Relaxed crystal structures

InAlS2 (I4/mcm), relaxed in r2SCAN+rVV10:
{"group": "I4/mcm", "cell": {"a": 7.839, "c": 5.817}, "sites": [["In", "4c", 0, 0, 0], ["Al", "4b", 0, 0.5, 0.25], ["S", "8h", 0.1554, 0.6554, 0]]}

InS (Pnma), relaxed in r2SCAN:
{"group": "Pnma", "cell": {"a": 10.381, "b": 3.93, "c": 10.54}, "sites": [["In", "4c", -0.0745, 0.25, -0.2033], ["In", "4c", 0.2164, 0.75, -0.0212], ["S", "4c", 0.0804, 0.75, -0.2218], ["S", "4c", 0.3605, 0.25, -0.0663]]}

ZnS2 (Pa-3), relaxed in r2SCAN+rVV10:
{"group": "Pa-3", "cell": {"a": 5.922}, "sites": [["Zn", "4a", 0, 0, 0], ["S", "8c", 0.399, 0.399, 0.399]]}
